Relaxed crystal structures

Be3BN3 (R3m), relaxed in r2SCAN:
{"group": "R3m", "cell": {"a": 2.746, "c": 21.037}, "sites": [["N", "3a", 0, 0, 0], ["Be", "3a", 0, 0, 0.7014], ["N", "3a", 0, 0, 0.7829], ["Be", "3a", 0, 0, 0.117], ["B", "3a", 0, 0, 0.8586], ["N", "3a", 0, 0, 0.2146], ["Be", "3a", 0, 0, 0.2955]]}

Be3AlN3 (R3m), relaxed in r2SCAN:
{"group": "R3m", "cell": {"a": 2.836, "c": 21.731}, "sites": [["Al", "3a", 0, 0, 0], ["N", "3a", 0, 0, 0.7233], ["Be", "3a", 0, 0, 0.4225], ["Be", "3a", 0, 0, 0.8274], ["N", "3a", 0, 0, 0.4999], ["Be", "3a", 0, 0, 0.5771], ["N", "3a", 0, 0, 0.2808]]}

Be3AlN3 (P-31m), relaxed in r2SCAN:
{"group": "P-31m", "cell": {"a": 4.946, "c": 4.815}, "sites": [["Al", "2c", "1/3", "2/3", 0], ["N", "6k", 0.3482, 0, 0.2624], ["Be", "6k", 0.6778, 0, 0.355]]}

Be3AlN3 (R-3), relaxed in r2SCAN:
{"group": "R-3", "cell": {"a": 4.969, "c": 14.307}, "sites": [["Al", "6c", 0, 0, 0.3314], ["N", "18f", 0.3577, 0.0046, 0.0879], ["Be", "18f", 0.6869, -0.0105, 0.1188]]}
